Relaxed surfaces of Ag18N6ZnSe5O18 (P1)

Miller indices refer to the conventional cell with roughly a = 11.6 Å, b = 8.5 Å, c = 8.5 Å, alpha = 60.0°, beta = 90.0°, gamma = 90.0°. A slab's termination, or an adsorbate's site, needn't be the most stable one. Unless it was free, the lattice is the bulk crystal's, which may come from another functional.

A (100) slab (36 Ag, 12 N, 36 O, 10 Se and 2 Zn atoms, net moment 2.4 μB), relaxed in r2SCAN with the first 60 atoms held:
96
Lattice="8.4633 0 0 -4.138 7.405 0 0 0 36.6546" pbc="T T F"
O 3.682 3.612 11.554
Ag 2.604 0.638 11.907
Ag -0.738 1.724 11.945
Ag 4.343 5.659 12.016
N 0.624 0.23 12.658
Se 0.725 5.124 12.829
O 1.991 6.082 13.396
O 0.976 3.611 13.503
O -0.663 5.743 13.549
Ag 5.655 0.718 13.979
Ag 3.071 3.079 14.047
Ag -2.17 4.265 14.116
N 5.067 2.639 14.32
Se 0.699 0.271 14.387
O 2.188 0.81 14.922
O -0.472 1.274 15.047
O 4.771 6.15 15.043
Ag -0.364 6.957 15.923
Ag 0.022 3.265 15.973
Ag 2.8 5.631 15.962
O 3.157 3.348 16.377
Zn 4.957 2.75 16.49
N 0.75 5.204 16.647
O -2.051 3.953 16.737
O 5.238 0.944 17.033
Ag 2.068 1.879 17.412
Ag -2.704 5.803 17.516
Ag 7.245 0.665 17.616
N 0.824 0.33 18.267
Se 0.802 5.248 18.388
O 2.287 5.832 18.933
Ag -1.69 3.231 18.969
O 0.572 3.738 19.048
O -0.349 6.25 19.06
Ag 4.388 1.037 19.21
Ag 3.738 4.374 19.518
Se 0.877 0.352 20.003
N 5.022 2.862 20.222
O 2.092 1.357 20.575
O 7.89 0.884 20.651
O -2.98 6.239 20.654
Ag 1.586 3.343 21.43
Ag 2.379 6.74 21.447
Ag -0.97 5.727 21.511
Se 5.22 2.827 21.923
N 1.023 5.259 22.3
O -1.743 3.388 22.428
O 5.056 1.269 22.536
O 4.074 3.765 22.742
Ag 2.996 0.791 23.095
Ag -0.346 1.877 23.133
Ag 4.735 5.811 23.204
N 1.016 0.382 23.845
Se 1.117 5.277 24.017
O 2.383 6.235 24.583
O 1.368 3.763 24.691
O -0.271 5.896 24.737
Ag 6.047 0.87 25.167
Ag 3.463 3.231 25.234
Ag -1.778 4.418 25.304
Se 0.638 5.164 7.022
O 2.119 5.609 7.745
O 0.309 3.659 7.759
O -0.474 6.206 7.791
Ag 4.246 0.694 8.548
Ag -1.612 3.174 8.506
Ag 3.455 4.171 8.536
Se 0.574 0.186 8.773
N 4.859 2.669 9.157
O 7.596 0.707 9.535
O 1.755 1.191 9.509
O -3.291 6.088 9.549
Ag 1.155 3.188 10.188
Ag -1.251 5.64 10.216
Ag 2.073 6.524 10.185
Se 4.9 2.678 10.882
N 0.666 5.109 11.104
O 4.727 1.136 11.527
O 6.324 3.32 11.494
N 5.464 2.793 25.462
Se 1.089 0.478 25.577
O 2.571 1.006 26.067
O -0.1 1.496 26.205
O -3.334 6.365 26.252
Ag 3.251 5.685 27.217
Ag 0.525 3.338 27.377
O 3.822 3.56 27.587
O -1.433 4.349 27.558
Zn 5.632 3.117 27.886
N 1.343 5.142 27.872
Ag 1.121 7.097 28.3
Ag 2.674 2.029 28.402
Ag -1.755 6.251 28.358
O 5.976 1.533 28.809
Ag -0.493 0.947 28.923
N 1.489 0.535 29.029

A (100) slab (36 Ag, 12 N, 36 O, 10 Se and 2 Zn atoms, net moment 0.7 μB), relaxed in r2SCAN with the first 56 atoms held:
96
Lattice="8.4633 0 0 -4.138 7.405 0 0 0 35.8998" pbc="T T F"
N 4.63 2.709 11.499
O 7.498 0.731 11.928
O 1.7 1.205 11.852
O -3.372 6.086 11.932
Ag 1.194 3.191 12.707
Ag 1.987 6.588 12.724
Ag -1.362 5.574 12.789
Se 4.828 2.675 13.201
N 0.631 5.106 13.577
O 6.328 3.236 13.705
O 4.664 1.116 13.813
O 3.682 3.612 14.019
Ag 2.604 0.638 14.372
Ag -0.738 1.724 14.41
Ag 4.343 5.659 14.481
N 0.624 0.23 15.122
Se 0.725 5.124 15.294
O 1.991 6.082 15.861
O 0.976 3.611 15.968
O -0.663 5.743 16.014
Ag 5.655 0.718 16.444
Ag 3.071 3.079 16.511
Ag -2.17 4.265 16.581
N 5.067 2.639 16.785
Se 0.699 0.271 16.852
O 2.188 0.81 17.387
O -0.472 1.274 17.512
O 4.771 6.15 17.508
Ag 0.022 3.265 18.438
Ag 2.8 5.631 18.426
Ag -0.364 6.957 18.388
O 3.157 3.348 18.842
Zn 4.957 2.75 18.955
N 0.75 5.204 19.111
O -2.051 3.953 19.202
O 5.238 0.944 19.498
Ag 2.068 1.879 19.877
Ag -2.704 5.803 19.981
Ag 7.245 0.665 20.081
N 0.824 0.33 20.732
Se 0.802 5.248 20.852
Ag -1.69 3.231 21.434
O 2.287 5.832 21.398
O 0.572 3.738 21.513
O -0.349 6.25 21.525
Ag 4.388 1.037 21.675
Ag 3.738 4.374 21.983
Se 0.877 0.352 22.468
N 5.022 2.862 22.686
O 2.092 1.357 23.04
O 7.89 0.884 23.115
O -2.98 6.239 23.119
Ag 1.586 3.343 23.894
Ag 2.379 6.74 23.912
Ag -0.97 5.727 23.976
Se 5.22 2.827 24.388
O 2.678 2.755 7.291
Ag -0.829 6.893 7.624
Zn 4.477 2.579 7.714
Ag -0.619 2.986 7.768
Ag 2.674 4.933 7.808
O 5.085 0.812 8.027
O 5.799 3.869 7.964
N 0.384 5.036 8.063
Ag 1.621 1.521 8.49
Ag 6.954 0.463 8.745
Ag 5.275 5.675 8.729
N 0.425 0.146 9.531
Se 0.395 5.131 9.775
Ag 4.119 0.983 10.245
Ag 6.439 3.003 10.298
O 1.884 5.725 10.348
O -0.733 6.172 10.437
O 0.172 3.644 10.514
Ag 3.352 4.243 10.834
Se 0.49 0.202 11.299
N 1.019 5.265 24.706
O -1.737 3.359 24.904
O 5.026 1.275 25.018
O 4.083 3.797 25.178
Ag 2.998 0.712 25.629
Ag -0.285 1.89 25.636
Ag 4.674 5.853 25.692
N 1.026 0.367 26.334
Se 1.062 5.257 26.451
O 1.278 3.71 27.031
O 2.307 6.208 27.028
O -0.367 5.846 27.074
Ag 6.082 0.924 27.541
Ag 3.3 2.978 27.551
Ag -1.99 4.46 27.644
N 5.314 2.795 27.858
Se 1.029 0.384 28.127
O -0.359 1.136 28.623
O 2.357 1.216 28.66
O -3.066 6.231 28.67
